Relaxed structures: KLiMgO2

One point defect at a time was put into KLiMgO2: O vacancy (5-fold site); Mg vacancy; Li-on-K antisite. The perfect cell has 30 atoms. Its lattice was held, and the atoms relaxed.

KLiMgO2 (C2/m), relaxed in r2SCAN:
{"group": "C2/m", "cell": {"a": 10.812, "b": 3.348, "c": 8.258, "beta": 120.13}, "sites": [["K", "4i", 0.1608, 0, 0.131], ["Li", "4i", 0.1639, 0.5, 0.4475], ["Mg", "4i", 0.0408, 0, 0.6803], ["O", "4i", 0.0399, 0.5, 0.8039], ["O", "4i", 0.1557, 0, 0.5549]]}

KLiMgO2 (C2/m), relaxed in PBEsol:
{"group": "C2/m", "cell": {"a": 10.83, "b": 3.351, "c": 8.24, "beta": 120.33}, "sites": [["K", "4i", 0.1609, 0, 0.1311], ["Li", "4i", 0.1635, 0.5, 0.4469], ["Mg", "4i", 0.0416, 0, 0.6816], ["O", "4i", 0.0404, 0.5, 0.8062], ["O", "4i", 0.1563, 0, 0.5556]]}

A neutral O vacancy (5-fold site) in KLiMgO2 (C2/m), 30-atom cell, relaxed in r2SCAN:
29
Lattice="-5.406 -5.0219 -0.0026 -5.406 5.0219 -0.0026 4.1483 0 -7.1406" pbc="T T T"
K -0.053 -1.674 -6.245
K -5.461 -0.006 -6.203
K -0.055 1.68 -6.2
O -2.523 -3.358 -5.755
O -2.523 0.01 -5.755
O -2.507 3.348 -5.732
Mg -3.065 -1.674 -4.898
Mg 2.368 -0.003 -4.852
Mg -3.038 1.677 -4.854
O -4.816 -1.674 -3.986
Li -1.326 0.042 -3.984
O 0.61 0 -3.958
Li -6.732 1.632 -3.987
O -4.796 1.674 -3.961
Li -1.355 3.348 -3.959
Li -5.327 -3.339 -3.183
O -7.287 0.001 -3.191
Li -5.327 -0.009 -3.183
O -1.881 1.673 -3.188
Li -5.203 3.348 -3.189
Mg -3.624 -1.674 -2.281
Mg -9.037 0.03 -2.279
Mg -3.631 1.644 -2.276
O -4.224 -3.347 -1.398
O -4.224 -0.001 -1.398
O -4.12 3.348 -1.417
K -6.602 -1.674 -0.966
K -1.162 0.062 -0.866
K -6.569 1.612 -0.868

A neutral O vacancy (5-fold site) in KLiMgO2 (C2/m), 30-atom cell, relaxed in PBEsol:
29
Lattice="-5.4151 -5.0258 0.0008 -5.4151 5.0258 0.0008 4.1597 0 -7.1131" pbc="T T T"
K -0.049 -1.675 -6.22
K -5.463 -0.007 -6.17
K -0.048 1.682 -6.171
O -2.519 -3.36 -5.743
O -2.519 0.01 -5.743
O -2.503 3.351 -5.72
Mg -3.072 -1.675 -4.887
Mg 2.37 -0.003 -4.841
Mg -3.045 1.679 -4.84
O -4.827 -1.675 -3.974
Li -1.328 0.043 -3.974
Li -6.743 1.632 -3.973
O 0.606 -0.001 -3.945
O -4.809 1.677 -3.945
Li -1.359 3.351 -3.947
Li -5.333 -3.341 -3.161
O -7.293 0.003 -3.168
Li -5.333 -0.01 -3.161
O -1.878 1.673 -3.169
Li -5.201 3.351 -3.17
Mg -3.623 -1.675 -2.259
Mg -9.047 0.033 -2.253
Mg -3.632 1.642 -2.254
O -4.241 -3.348 -1.373
O -4.241 -0.002 -1.373
O -4.127 3.351 -1.394
K -6.614 -1.675 -0.962
K -1.157 0.059 -0.861
K -6.573 1.616 -0.86

A neutral Mg vacancy in KLiMgO2 (C2/m), 30-atom cell, spin-polarized, relaxed in r2SCAN:
29
Lattice="-5.406 -5.0219 -0.0026 -5.406 5.0219 -0.0026 4.1483 0 -7.1406" pbc="T T T"
K -0.06 -1.674 -6.199
K -5.49 -0.058 -6.198
K -0.084 1.732 -6.195
O -2.567 3.348 -5.757
O -2.462 -3.323 -5.707
O -2.462 -0.025 -5.707
Mg 2.397 0.025 -4.876
Mg -3.009 1.649 -4.879
Mg -3.05 -1.674 -4.689
O -4.924 -1.674 -4.187
Li -1.284 0.034 -3.961
O 0.657 0.038 -3.958
Li -6.69 1.64 -3.964
O -4.749 1.636 -3.96
Li -1.38 3.348 -3.964
Li -5.233 -3.232 -3.186
O -1.719 -1.674 -3.231
Li -5.233 -0.116 -3.186
O -7.276 -0.006 -3.164
O -1.87 1.68 -3.162
Li -5.269 3.348 -3.238
Mg -9.029 -0.06 -2.32
Mg -3.623 1.734 -2.318
O -4.199 3.348 -1.413
O -4.245 -3.499 -1.278
O -4.245 0.151 -1.278
K -1.35 -0.117 -1.02
K -6.756 1.791 -1.022
K -6.523 -1.674 -0.896

A neutral Mg vacancy in KLiMgO2 (C2/m), 30-atom cell, spin-polarized, relaxed in PBEsol:
29
Lattice="-5.4151 -5.0258 0.0008 -5.4151 5.0258 0.0008 4.1597 0 -7.1131" pbc="T T T"
K -0.018 -1.675 -6.272
K -5.508 -0.048 -6.179
K -0.093 1.723 -6.18
O -2.472 -3.324 -5.68
O -2.472 -0.027 -5.68
O -2.555 3.351 -5.744
Mg 2.397 0.016 -4.856
Mg -3.018 1.66 -4.856
Mg -3.054 -1.675 -4.677
O -4.93 -1.675 -4.155
Li -1.264 0.049 -3.963
Li -6.679 1.627 -3.962
O 0.657 0.047 -3.949
O -4.758 1.628 -3.949
Li -1.382 3.351 -3.936
O -1.683 -1.675 -3.258
Li -5.238 3.351 -3.231
Li -5.22 -3.232 -3.097
Li -5.22 -0.119 -3.097
O -7.289 -0.005 -3.142
O -1.873 1.68 -3.142
Mg -9.052 -0.031 -2.271
Mg -3.637 1.707 -2.272
O -4.223 3.351 -1.406
O -4.298 -3.52 -1.248
O -4.298 0.17 -1.248
K -1.354 -0.109 -1.036
K -6.769 1.785 -1.035
K -6.528 -1.675 -0.89

A neutral Li-on-K antisite in KLiMgO2 (C2/m), 30-atom cell, relaxed in r2SCAN:
30
Lattice="-5.406 -5.0219 -0.0026 -5.406 5.0219 -0.0026 4.1483 0 -7.1406" pbc="T T T"
K -0.059 -1.81 -6.312
K -0.059 1.81 -6.312
O -2.541 -3.352 -5.775
O -2.863 0 -5.818
O -2.541 3.352 -5.775
Li -4.744 0 -5.193
Mg -3.011 -1.713 -4.897
Mg 2.346 0 -4.895
Mg -3.011 1.713 -4.897
Li -1.356 -3.392 -4.029
O -4.804 -1.56 -4.043
O 0.586 0 -4.01
O -4.804 1.56 -4.043
Li -1.356 3.392 -4.029
Li -1.313 0 -3.844
Li -5.313 -3.303 -3.248
O -1.881 -1.688 -3.248
O -7.327 0 -3.199
O -1.881 1.688 -3.248
Li -5.313 3.303 -3.248
Li -5.439 0 -3.026
Mg -3.634 -1.617 -2.334
Mg -9.084 0 -2.31
Mg -3.634 1.617 -2.334
O -4.2 -3.295 -1.537
O -4.2 3.295 -1.537
O -4.255 0 -1.427
K -6.718 -1.691 -0.954
K -6.718 1.691 -0.954
K -0.828 0 -0.712

A neutral Li-on-K antisite in KLiMgO2 (C2/m), 30-atom cell, relaxed in PBEsol:
30
Lattice="-5.4151 -5.0258 0.0008 -5.4151 5.0258 0.0008 4.1597 0 -7.1131" pbc="T T T"
K -0.049 -1.817 -6.288
K -0.049 1.817 -6.288
O -2.541 -3.356 -5.766
O -2.886 0 -5.82
O -2.541 3.356 -5.766
Li -4.759 0 -5.184
Mg -3.017 -1.713 -4.885
Mg 2.345 0 -4.882
Mg -3.017 1.713 -4.885
Li -1.358 -3.395 -4.016
O -4.814 -1.562 -4.027
O 0.585 0 -3.991
O -4.814 1.562 -4.027
Li -1.358 3.395 -4.016
Li -1.311 0 -3.816
Li -5.316 -3.303 -3.227
O -1.878 -1.691 -3.232
O -7.334 0 -3.178
O -1.878 1.691 -3.232
Li -5.316 3.303 -3.227
Li -5.446 0 -3.005
Mg -3.635 -1.615 -2.313
Mg -9.091 0 -2.282
Mg -3.635 1.615 -2.313
O -4.205 -3.296 -1.509
O -4.205 3.296 -1.509
O -4.272 0 -1.401
K -6.732 -1.692 -0.949
K -6.732 1.692 -0.949
K -0.799 0 -0.69
